Relaxed structures from a DFT study of these cases:
- Pd in place of one Mo atom 1.1 Å below the Si-terminated tetragonal MoSi2(112) surface
- Pd in place of one Mo atom 3.1 Å below the Si-terminated tetragonal MoSi2(112) surface
- Pd in place of one Mo atom 5.0 Å below the Si-terminated tetragonal MoSi2(112) surface

They can include metastable forms, forms that only their symmetry keeps from distorting, and reference structures, such as a clean host or a free molecule. Many lattices were held, and may come from another functional. Learned potentials proposed many of the starting structures, and made any amorphous part.

A slab (19 Mo, 1 Pd and 48 Si atoms), relaxed in rev-vdW-DF2 with the first 20 atoms held:
68
Lattice="9.0932 0 0 -4.5466 9.0856 0 0 0 24" pbc="T T F"
Si 2.273 3.452 5.5
Si 6.82 3.452 5.5
Si -2.273 7.995 5.5
Si 2.273 7.995 5.5
Si 0 2.289 6.172
Si 4.546 2.289 6.172
Si 0 6.832 6.172
Si 4.546 6.832 6.172
Mo 2.273 1.168 6.82
Mo 6.82 1.168 6.82
Mo -2.273 5.711 6.82
Mo 2.273 5.711 6.82
Si 0 0.047 7.468
Si 4.546 0.047 7.468
Si 0 4.59 7.468
Si 4.546 4.59 7.468
Si 2.273 3.426 8.141
Si 6.82 3.426 8.141
Si -2.273 7.969 8.141
Si 2.273 7.969 8.141
Mo 0.002 2.295 8.802
Mo 4.545 2.294 8.802
Mo 0.001 6.838 8.801
Mo 4.545 6.837 8.801
Si 2.273 1.165 9.403
Si 6.82 1.161 9.4
Si -2.274 5.707 9.38
Si 2.273 5.709 9.404
Si -0.001 0.006 10.095
Si 4.547 0.006 10.095
Si 0.004 4.55 10.097
Si 4.542 4.549 10.097
Mo 2.272 3.43 10.761
Mo 6.82 3.424 10.753
Mo -2.274 7.96 10.769
Mo 2.273 7.968 10.759
Si -0.002 2.306 11.43
Si 4.547 2.306 11.43
Si -0.001 6.846 11.434
Si 4.547 6.845 11.433
Si -2.274 5.668 11.963
Si 6.818 1.134 12.077
Si 2.273 1.152 12.066
Si 2.273 5.687 12.095
Mo 0.003 0.012 12.713
Mo 4.541 0.011 12.714
Mo -0.014 4.561 12.736
Mo 4.558 4.562 12.733
Si 2.274 3.411 13.323
Si 6.818 3.375 13.321
Si 2.274 7.966 13.344
Si -2.274 8.011 13.363
Si -0.016 2.287 14.181
Si 4.564 2.291 14.188
Si 0.053 6.836 14.167
Si 4.496 6.833 14.167
Pd -2.274 5.706 14.484
Mo 2.273 1.128 14.614
Mo 6.818 1.12 14.646
Mo 2.274 5.637 14.666
Si -4.494 9.055 15.313
Si -0.047 9.058 15.312
Si -0.034 4.534 15.374
Si 4.58 4.529 15.373
Si 2.266 3.306 15.815
Si 2.293 7.909 15.873
Si 6.83 3.361 15.995
Si -2.268 7.908 16.064

A slab (19 Mo, 1 Pd and 48 Si atoms), relaxed in rev-vdW-DF2 with the first 20 atoms held:
68
Lattice="9.0932 0 0 -4.5466 9.0856 0 0 0 24" pbc="T T F"
Si 2.273 3.452 5.5
Si 6.82 3.452 5.5
Si -2.273 7.995 5.5
Si 2.273 7.995 5.5
Si 0 2.289 6.172
Si 4.546 2.289 6.172
Si 0 6.832 6.172
Si 4.546 6.832 6.172
Mo 2.273 1.168 6.82
Mo 6.82 1.168 6.82
Mo -2.273 5.711 6.82
Mo 2.273 5.711 6.82
Si 0 0.047 7.468
Si 4.546 0.047 7.468
Si 0 4.59 7.468
Si 4.546 4.59 7.468
Si 2.273 3.426 8.141
Si 6.82 3.426 8.141
Si -2.273 7.969 8.141
Si 2.273 7.969 8.141
Mo 0.002 2.295 8.803
Mo 4.545 2.295 8.802
Mo 0.001 6.838 8.801
Mo 4.545 6.838 8.801
Si 2.273 1.165 9.403
Si 6.82 1.161 9.399
Si -2.274 5.707 9.38
Si 2.273 5.709 9.404
Si -0.001 0.006 10.094
Si 4.547 0.006 10.095
Si 0.004 4.55 10.098
Si 4.542 4.55 10.097
Mo 2.272 3.43 10.762
Mo 6.82 3.424 10.754
Mo -2.274 7.96 10.769
Mo 2.272 7.968 10.759
Si -0.002 2.306 11.429
Si 4.547 2.306 11.43
Si -0.001 6.845 11.433
Si 4.546 6.845 11.434
Si -2.274 5.668 11.964
Si 6.819 1.134 12.077
Si 2.273 1.152 12.066
Si 2.273 5.687 12.095
Mo 0.003 0.012 12.713
Mo 4.541 0.01 12.714
Mo -0.014 4.56 12.737
Mo 4.557 4.562 12.731
Si 2.275 3.411 13.323
Si 6.817 3.375 13.322
Si 2.275 7.966 13.344
Si -2.277 8.012 13.361
Si -0.017 2.288 14.182
Si 4.563 2.289 14.186
Si 0.053 6.834 14.163
Si 4.495 6.834 14.172
Pd -2.273 5.708 14.485
Mo 2.273 1.126 14.614
Mo 6.819 1.119 14.646
Mo 2.272 5.636 14.666
Si -4.509 9.06 15.311
Si -0.06 9.056 15.314
Si -0.036 4.534 15.379
Si 4.574 4.526 15.371
Si 2.255 3.305 15.814
Si 2.222 7.906 15.874
Si 6.819 3.361 15.994
Si -2.315 7.905 16.06

A slab (19 Mo, 1 Pd and 48 Si atoms), relaxed in rev-vdW-DF2 with the first 20 atoms held:
68
Lattice="9.0932 0 0 -4.5466 9.0856 0 0 0 24" pbc="T T F"
Si 2.273 3.452 5.5
Si 6.82 3.452 5.5
Si -2.273 7.995 5.5
Si 2.273 7.995 5.5
Si 0 2.289 6.172
Si 4.546 2.289 6.172
Si 0 6.832 6.172
Si 4.546 6.832 6.172
Mo 2.273 1.168 6.82
Mo 6.82 1.168 6.82
Mo -2.273 5.711 6.82
Mo 2.273 5.711 6.82
Si 0 0.047 7.468
Si 4.546 0.047 7.468
Si 0 4.59 7.468
Si 4.546 4.59 7.468
Si 2.273 3.426 8.141
Si 6.82 3.426 8.141
Si -2.273 7.969 8.141
Si 2.273 7.969 8.141
Mo 0.003 2.295 8.8
Mo 4.545 2.294 8.8
Mo -0.002 6.839 8.799
Mo 4.548 6.837 8.801
Si 2.275 1.164 9.407
Si 6.817 1.16 9.395
Si -2.272 5.708 9.38
Si 2.272 5.707 9.4
Si 0.003 0.011 10.1
Si 4.547 0.006 10.107
Si 4.543 4.547 10.108
Si 0.004 4.551 10.096
Mo 6.811 3.424 10.745
Mo 2.272 7.965 10.745
Mo 2.282 3.431 10.757
Mo -2.272 7.964 10.785
Si 0 2.307 11.422
Si 4.54 2.302 11.43
Si -0.006 6.849 11.437
Si 4.549 6.851 11.407
Si -2.276 5.673 11.959
Si 2.275 1.149 12.089
Si 6.822 1.131 12.066
Si 2.26 5.685 12.076
Mo -0.004 0.017 12.713
Mo 4.551 0.018 12.736
Mo -0.016 4.551 12.711
Mo 4.565 4.574 12.773
Si 2.256 3.414 13.32
Si 6.805 3.363 13.291
Si 2.291 7.967 13.314
Si -2.278 8.014 13.458
Si 4.519 6.853 14.044
Si -0.011 2.286 14.133
Si 4.589 2.259 14.147
Si 0.009 6.848 14.155
Pd -2.225 5.616 14.44
Mo 6.831 1.128 14.629
Mo 2.259 1.189 14.641
Mo 2.267 5.666 14.61
Si 0.097 4.547 15.342
Si 0.081 0.024 15.374
Si -0.175 9.075 15.388
Si 4.66 4.706 15.515
Si 2.619 3.347 15.773
Si 1.979 7.937 15.778
Si 7.143 3.319 15.867
Si 4.081 6.872 16.54

A slab (19 Mo, 1 Pd and 48 Si atoms), relaxed in rev-vdW-DF2 with the first 20 atoms held:
68
Lattice="9.0932 0 0 -4.5466 9.0856 0 0 0 24" pbc="T T F"
Si 2.273 3.452 5.5
Si 6.82 3.452 5.5
Si -2.273 7.995 5.5
Si 2.273 7.995 5.5
Si 0 2.289 6.172
Si 4.546 2.289 6.172
Si 0 6.832 6.172
Si 4.546 6.832 6.172
Mo 2.273 1.168 6.82
Mo 6.82 1.168 6.82
Mo -2.273 5.711 6.82
Mo 2.273 5.711 6.82
Si 0 0.047 7.468
Si 4.546 0.047 7.468
Si 0 4.59 7.468
Si 4.546 4.59 7.468
Si 2.273 3.426 8.141
Si 6.82 3.426 8.141
Si -2.273 7.969 8.141
Si 2.273 7.969 8.141
Mo 0 2.296 8.808
Mo 4.547 2.299 8.802
Mo 0.001 6.836 8.815
Mo 4.546 6.835 8.805
Si 2.274 1.161 9.411
Si 6.821 1.162 9.413
Si -2.271 5.703 9.407
Si 2.271 5.704 9.407
Si -4.545 9.082 10.036
Si 4.547 0.009 10.101
Si 4.546 4.542 10.102
Si 0 4.559 10.102
Mo 2.273 3.419 10.763
Mo 6.819 3.418 10.764
Mo -2.27 7.965 10.755
Mo 2.273 7.967 10.76
Si -0.001 2.348 11.402
Si 4.547 2.318 11.439
Si -0.002 6.835 11.442
Si 4.547 6.809 11.396
Si 2.305 1.154 12.076
Si 6.794 1.152 12.088
Si -2.282 5.684 12.095
Si 2.277 5.687 12.098
Pd 0.015 0.016 12.576
Mo 4.545 0.019 12.716
Mo -0.004 4.536 12.719
Mo 4.543 4.588 12.731
Si 2.248 3.401 13.345
Si -2.232 7.928 13.333
Si 2.226 7.935 13.336
Si 6.837 3.399 13.352
Si 4.541 2.288 14.171
Si -0.003 6.846 14.234
Si -0.007 2.402 14.368
Si 4.545 6.732 14.453
Mo 2.266 1.119 14.632
Mo 6.8 1.121 14.65
Mo -2.275 5.659 14.644
Mo 2.264 5.659 14.645
Si 4.548 9.082 15.146
Si 4.546 0.038 15.332
Si 4.545 4.484 15.344
Si -0.003 4.591 15.355
Si 2.311 7.913 15.846
Si 2.304 3.339 15.881
Si 6.797 3.346 15.891
Si -2.227 7.911 15.851

A slab (19 Mo, 1 Pd and 48 Si atoms), relaxed in rev-vdW-DF2 with the first 20 atoms held:
68
Lattice="9.0932 0 0 -4.5466 9.0856 0 0 0 24" pbc="T T F"
Si 2.273 3.452 5.5
Si 6.82 3.452 5.5
Si -2.273 7.995 5.5
Si 2.273 7.995 5.5
Si 0 2.289 6.172
Si 4.546 2.289 6.172
Si 0 6.832 6.172
Si 4.546 6.832 6.172
Mo 2.273 1.168 6.82
Mo 6.82 1.168 6.82
Mo -2.273 5.711 6.82
Mo 2.273 5.711 6.82
Si 0 0.047 7.468
Si 4.546 0.047 7.468
Si 0 4.59 7.468
Si 4.546 4.59 7.468
Si 2.273 3.426 8.141
Si 6.82 3.426 8.141
Si -2.273 7.969 8.141
Si 2.273 7.969 8.141
Mo -0.006 2.286 8.818
Mo 4.552 2.286 8.818
Mo 0.003 6.841 8.807
Mo 4.544 6.84 8.807
Si 2.273 1.176 9.401
Si 6.82 1.221 9.38
Si -2.274 5.701 9.415
Si 2.274 5.666 9.371
Si 0.046 0.015 10.099
Si 4.498 0.017 10.099
Si 0.004 4.56 10.104
Si 4.542 4.56 10.103
Mo 2.273 3.439 10.754
Mo 6.818 3.412 10.761
Mo -2.275 7.964 10.756
Pd 2.269 7.972 10.763
Si -0.002 2.295 11.455
Si 4.549 2.295 11.455
Si -0.042 6.838 11.467
Si 4.588 6.838 11.467
Si 2.273 1.139 12.087
Si 6.82 1.179 12.135
Si 2.272 5.635 12.127
Si -2.274 5.669 12.103
Mo 4.551 0.004 12.715
Mo 9.087 0.003 12.716
Mo 0.008 4.56 12.709
Mo 4.536 4.56 12.71
Si 2.273 3.39 13.346
Si 6.819 3.416 13.346
Si -2.273 7.937 13.345
Si 2.27 7.951 13.419
Si -0.005 2.294 14.239
Si 4.537 2.294 14.24
Si -0.005 6.838 14.252
Si 4.537 6.837 14.25
Mo 2.271 1.102 14.635
Mo 2.27 5.658 14.646
Mo 6.818 1.116 14.652
Mo -2.276 5.646 14.657
Si -0.024 4.543 15.324
Si 4.514 4.541 15.325
Si -0.018 9.08 15.327
Si 4.511 9.08 15.328
Si 6.699 3.332 15.85
Si 2.156 3.331 15.855
Si -2.398 7.878 15.859
Si 2.154 7.875 15.933
